Relaxed crystal structures

LiAg5Br6 (P3m1), relaxed in r2SCAN+D4:
{"group": "P3m1", "cell": {"a": 4.396, "c": 19.794}, "sites": [["Li", "1a", 0, 0, 0], ["Ag", "1a", 0, 0, 0.3413], ["Ag", "1b", "1/3", "2/3", 0.1097], ["Ag", "1b", "1/3", "2/3", 0.4313], ["Ag", "1b", "1/3", "2/3", 0.7672], ["Ag", "1c", "2/3", "1/3", 0.6773], ["Br", "1a", 0, 0, 0.1413], ["Br", "1a", 0, 0, 0.4817], ["Br", "1b", "1/3", "2/3", 0.2908], ["Br", "1b", "1/3", "2/3", 0.6268], ["Br", "1b", "1/3", "2/3", 0.9704], ["Br", "1c", "2/3", "1/3", 0.8178]]}

Li4Ag19GaBr24 (P3m1), relaxed in r2SCAN+D4:
{"group": "P3m1", "cell": {"a": 8.538, "c": 21.359}, "sites": [["Li", "1a", 0, 0, 0], ["Li", "3d", 0.5029, 0.4971, 0.07], ["Ag", "1a", 0, 0, 0.426], ["Ag", "3d", 0.4865, 0.5135, 0.4331], ["Ga", "1c", "2/3", "1/3", 0.2579], ["Ag", "3d", 0.1335, 0.8665, 0.1658], ["Ag", "1c", "2/3", "1/3", 0.5638], ["Ag", "3d", 0.1617, 0.8383, 0.5058], ["Ag", "1c", "2/3", "1/3", 0.9095], ["Ag", "3d", 0.1946, 0.8054, 0.8272], ["Ag", "1b", "1/3", "2/3", 0.7234], ["Ag", "3d", 0.8222, 0.1778, 0.7639], ["Br", "1a", 0, 0, 0.2455], ["Br", "3d", 0.5024, 0.4976, 0.1889], ["Br", "1a", 0, 0, 0.5619], ["Br", "3d", 0.4868, 0.5132, 0.5656], ["Br", "1c", "2/3", "1/3", 0.4225], ["Br", "3d", 0.1672, 0.8328, 0.3732], ["Br", "1c", "2/3", "1/3", 0.7035], ["Br", "3d", 0.1566, 0.8434, 0.7051], ["Br", "1c", "2/3", "1/3", 1.0375], ["Br", "3d", 0.1625, 0.8375, 1.0408], ["Br", "1b", "1/3", "2/3", 0.9037], ["Br", "3d", 0.8456, 0.1544, 0.8863]]}

LiAg5Br6 (P3m1), no spin, relaxed in r2SCAN+D4:
{"group": "P3m1", "cell": {"a": 8.345, "c": 21.727}, "sites": [["Li", "1a", 0, 0, 0], ["Li", "3d", 0.4993, 0.5007, 0.0815], ["Ag", "1a", 0, 0, 0.3946], ["Ag", "3d", 0.5409, 0.4591, 0.4356], ["Ag", "1c", "2/3", "1/3", 0.213], ["Ag", "3d", 0.1203, 0.8797, 0.1676], ["Ag", "1c", "2/3", "1/3", 0.5422], ["Ag", "3d", 0.1252, 0.8748, 0.5009], ["Ag", "1c", "2/3", "1/3", 0.9255], ["Ag", "3d", 0.2082, 0.7918, 0.8349], ["Ag", "1b", "1/3", "2/3", 0.7267], ["Ag", "3d", 0.7922, 0.2078, 0.7717], ["Br", "1a", 0, 0, 0.2574], ["Br", "3d", 0.4873, 0.5127, 0.1971], ["Br", "1a", 0, 0, 0.5875], ["Br", "3d", 0.4851, 0.5149, 0.5522], ["Br", "1c", "2/3", "1/3", 0.3476], ["Br", "3d", 0.1827, 0.8173, 0.3858], ["Br", "1c", "2/3", "1/3", 0.6855], ["Br", "3d", 0.1526, 0.8474, 0.7199], ["Br", "1c", "2/3", "1/3", 1.0499], ["Br", "3d", 0.1607, 0.8393, 1.0473], ["Br", "1b", "1/3", "2/3", 0.9215], ["Br", "3d", 0.8436, 0.1564, 0.8875]]}

Li3Ag14IBr18 (Cm), relaxed in r2SCAN+D4:
{"group": "Cm", "cell": {"a": 7.846, "b": 12.71, "c": 20.553, "beta": 89.17}, "sites": [["Li", "2a", 0.3333, 0, 0.003], ["Li", "4b", 0.8459, 0.1733, -0.0474], ["I", "2a", 0.7953, 0, 0.1774], ["Ag", "4b", 0.0135, 0.346, 0.1162], ["Br", "2a", 0.282, 0, 0.1225], ["Br", "4b", 0.7949, 0.2163, 0.1811], ["Br", "2a", 0.0139, 0, 0.9645], ["Br", "4b", 0.0304, 0.3306, 0.9836], ["Ag", "2a", 0.3948, 0, 0.3911], ["Ag", "4b", 0.8917, 0.1461, 0.343], ["Ag", "2a", 0.038, 0, 0.4375], ["Ag", "4b", 0.0344, 0.3438, 0.4783], ["Br", "2a", 0.1208, 0, 0.3085], ["Br", "4b", 0.0584, 0.3337, 0.3378], ["Br", "2a", 0.3206, 0, 0.5209], ["Br", "4b", 0.8705, 0.1594, 0.4959], ["Br", "2a", 0.0592, 0, 0.6916], ["Br", "4b", 0.0656, 0.3293, 0.6364], ["Ag", "2a", 0.7165, 0, 0.6894], ["Ag", "4b", 0.2525, 0.1728, 0.6891], ["Ag", "2a", 0.0597, 0, 0.831], ["Ag", "4b", 0.0568, 0.329, 0.7699], ["Br", "2a", 0.7004, 0, 0.8275], ["Br", "4b", 0.2523, 0.1857, 0.8326]]}

Li3Ag14IBr18 (P31m), relaxed in r2SCAN+D4:
{"group": "P31m", "cell": {"a": 7.519, "c": 20.922}, "sites": [["Li", "3c", 0.3315, 0, 0.004], ["Ag", "3c", 0.3715, 0, 0.353], ["I", "1a", 0, 0, 0.2458], ["Ag", "2b", "1/3", "2/3", 0.1145], ["Ag", "1a", 0, 0, 0.5113], ["Ag", "2b", "1/3", "2/3", 0.4331], ["Ag", "1a", 0, 0, 0.8475], ["Ag", "2b", "1/3", "2/3", 0.7621], ["Ag", "3c", 0.6589, 0, 0.6848], ["Br", "3c", 0.3054, 0, 0.1281], ["Br", "3c", 0.3587, 0, 0.4904], ["Br", "1a", 0, 0, 0.3769], ["Br", "2b", "1/3", "2/3", 0.2938], ["Br", "1a", 0, 0, 0.6409], ["Br", "2b", "1/3", "2/3", 0.6291], ["Br", "1a", 0, 0, 0.9746], ["Br", "2b", "1/3", "2/3", 0.9759], ["Br", "3c", 0.6551, 0, 0.8155]]}

Li3Ag14HBr18 (P31m), relaxed in r2SCAN+D4:
{"group": "P31m", "cell": {"a": 7.512, "c": 19.968}, "sites": [["Li", "3c", 0.3842, 0, 0], ["Ag", "3c", 0.3314, 0, 0.3314], ["H", "1a", 0, 0, 0.0376], ["Ag", "2b", "1/3", "2/3", 0.1271], ["Ag", "1a", 0, 0, 0.4156], ["Ag", "2b", "1/3", "2/3", 0.4175], ["Ag", "1a", 0, 0, 0.7505], ["Ag", "2b", "1/3", "2/3", 0.7578], ["Ag", "3c", 0.6675, 0, 0.6698], ["Br", "3c", 0.2994, 0, 0.1199], ["Br", "3c", 0.3335, 0, 0.4705], ["Br", "1a", 0, 0, 0.2773], ["Br", "2b", "1/3", "2/3", 0.2772], ["Br", "1a", 0, 0, 0.6133], ["Br", "2b", "1/3", "2/3", 0.6173], ["Br", "1a", 0, 0, 0.9649], ["Br", "2b", "1/3", "2/3", 0.9592], ["Br", "3c", 0.672, 0, 0.8091]]}

Li3Ag14HBr18 (P31m), no spin, relaxed in r2SCAN+D4:
{"group": "P31m", "cell": {"a": 7.556, "c": 19.924}, "sites": [["Li", "3c", 0.3313, 0, 0.002], ["Ag", "3c", 0.3639, 0, 0.324], ["H", "1a", 0, 0, 0.2093], ["Ag", "2b", "1/3", "2/3", 0.1138], ["Ag", "1a", 0, 0, 0.5195], ["Ag", "2b", "1/3", "2/3", 0.4154], ["Ag", "1a", 0, 0, 0.8353], ["Ag", "2b", "1/3", "2/3", 0.7519], ["Ag", "3c", 0.6367, 0, 0.6678], ["Br", "3c", 0.2985, 0, 0.1303], ["Br", "3c", 0.3208, 0, 0.459], ["Br", "1a", 0, 0, 0.2832], ["Br", "2b", "1/3", "2/3", 0.269], ["Br", "1a", 0, 0, 0.6495], ["Br", "2b", "1/3", "2/3", 0.6052], ["Br", "1a", 0, 0, 0.9681], ["Br", "2b", "1/3", "2/3", 0.9699], ["Br", "3c", 0.6522, 0, 0.8052]]}

Li3Ag14HBr18 (P31m), relaxed in r2SCAN+D4:
{"group": "P31m", "cell": {"a": 7.618, "c": 19.725}, "sites": [["Li", "3c", 0.3316, 0, 0], ["Ag", "3c", 0.3303, 0, 0.3421], ["Ag", "1a", 0, 0, 0.1163], ["Ag", "2b", "1/3", "2/3", 0.1091], ["Ag", "1a", 0, 0, 0.4252], ["Ag", "2b", "1/3", "2/3", 0.4379], ["H", "1a", 0, 0, 0.7225], ["Ag", "2b", "1/3", "2/3", 0.8024], ["Ag", "3c", 0.5652, 0, 0.6934], ["Br", "3c", 0.3371, 0, 0.1413], ["Br", "3c", 0.3246, 0, 0.4829], ["Br", "1a", 0, 0, 0.2864], ["Br", "2b", "1/3", "2/3", 0.2945], ["Br", "1a", 0, 0, 0.6498], ["Br", "2b", "1/3", "2/3", 0.6231], ["Br", "1a", 0, 0, 0.9749], ["Br", "2b", "1/3", "2/3", 0.9689], ["Br", "3c", 0.6982, 0, 0.8158]]}

Li2Ag15GaBr18 (P31m), no spin, relaxed in r2SCAN+D4:
{"group": "P31m", "cell": {"a": 7.739, "c": 18.771}, "sites": [["Ga", "1a", 0, 0, 0.8963], ["Li", "2b", "1/3", "2/3", -0.094], ["Ag", "1a", 0, 0, 0.2953], ["Ag", "2b", "1/3", "2/3", 0.3459], ["Ag", "3c", 0.3412, 0, 0.1293], ["Ag", "3c", 0.3489, 0, 0.4387], ["Ag", "3c", 0.2045, 0, 0.7777], ["Ag", "3c", 0.6532, 0, 0.6757], ["Br", "1a", 0, 0, 0.1476], ["Br", "2b", "1/3", "2/3", 0.0953], ["Br", "1a", 0, 0, 0.4469], ["Br", "2b", "1/3", "2/3", 0.4921], ["Br", "3c", 0.3635, 0, 0.2865], ["Br", "3c", 0.3175, 0, 0.6315], ["Br", "3c", 0.2737, 0, 0.9614], ["Br", "3c", 0.5455, 0, 0.8151]]}

Li3Ag14GaBr18 (P31m), relaxed in r2SCAN+D4:
{"group": "P31m", "cell": {"a": 7.555, "c": 20.145}, "sites": [["Li", "1a", 0, 0, 0], ["Li", "2b", "1/3", "2/3", 0.0543], ["Ga", "1a", 0, 0, 0.3709], ["Ag", "2b", "1/3", "2/3", 0.4106], ["Ag", "3c", 0.3025, 0, 0.1627], ["Ag", "3c", 0.3223, 0, 0.4837], ["Ag", "3c", 0.3385, 0, 0.8208], ["Ag", "3c", 0.6686, 0, 0.7348], ["Br", "1a", 0, 0, 0.2253], ["Br", "2b", "1/3", "2/3", 0.1828], ["Br", "1a", 0, 0, 0.5393], ["Br", "2b", "1/3", "2/3", 0.5424], ["Br", "3c", 0.3829, 0, 0.3451], ["Br", "3c", 0.3348, 0, 0.6845], ["Br", "3c", 0.3279, 0, 1.0251], ["Br", "3c", 0.6714, 0, 0.8746]]}

Li3Ag15SbBr17 (P31m), relaxed in r2SCAN+D4:
{"group": "P31m", "cell": {"a": 7.646, "c": 19.945}, "sites": [["Li", "1a", 0, 0, 0.988], ["Li", "2b", "1/3", "2/3", 0.0058], ["Ag", "1a", 0, 0, 0.3127], ["Ag", "2b", "1/3", "2/3", 0.3653], ["Ag", "3c", 0.3112, 0, 0.119], ["Ag", "3c", 0.3543, 0, 0.4491], ["Ag", "3c", 0.3354, 0, 0.7784], ["Ag", "3c", 0.6496, 0, 0.6865], ["Sb", "1a", 0, 0, 0.1738], ["Br", "2b", "1/3", "2/3", 0.1378], ["Br", "1a", 0, 0, 0.4579], ["Br", "2b", "1/3", "2/3", 0.5049], ["Br", "3c", 0.3605, 0, 0.3077], ["Br", "3c", 0.3191, 0, 0.639], ["Br", "3c", 0.3332, 0, 0.9777], ["Br", "3c", 0.6681, 0, 0.8266]]}

Li3Ag15IBr17 (P31m), relaxed in r2SCAN+D4:
{"group": "P31m", "cell": {"a": 7.452, "c": 21.189}, "sites": [["Li", "1a", 0, 0, 0.004], ["Li", "2b", "1/3", "2/3", 0.0552], ["Ag", "1a", 0, 0, 0.4215], ["Ag", "2b", "1/3", "2/3", 0.4274], ["Ag", "3c", 0.2743, 0, 0.153], ["Ag", "3c", 0.334, 0, 0.5037], ["Ag", "3c", 0.3358, 0, 0.8256], ["Ag", "3c", 0.6676, 0, 0.747], ["I", "1a", 0, 0, 0.2375], ["Br", "2b", "1/3", "2/3", 0.1738], ["Br", "1a", 0, 0, 0.5553], ["Br", "2b", "1/3", "2/3", 0.5585], ["Br", "3c", 0.3393, 0, 0.3731], ["Br", "3c", 0.3339, 0, 0.6952], ["Br", "3c", 0.3295, 0, 1.024], ["Br", "3c", 0.6692, 0, 0.8793]]}
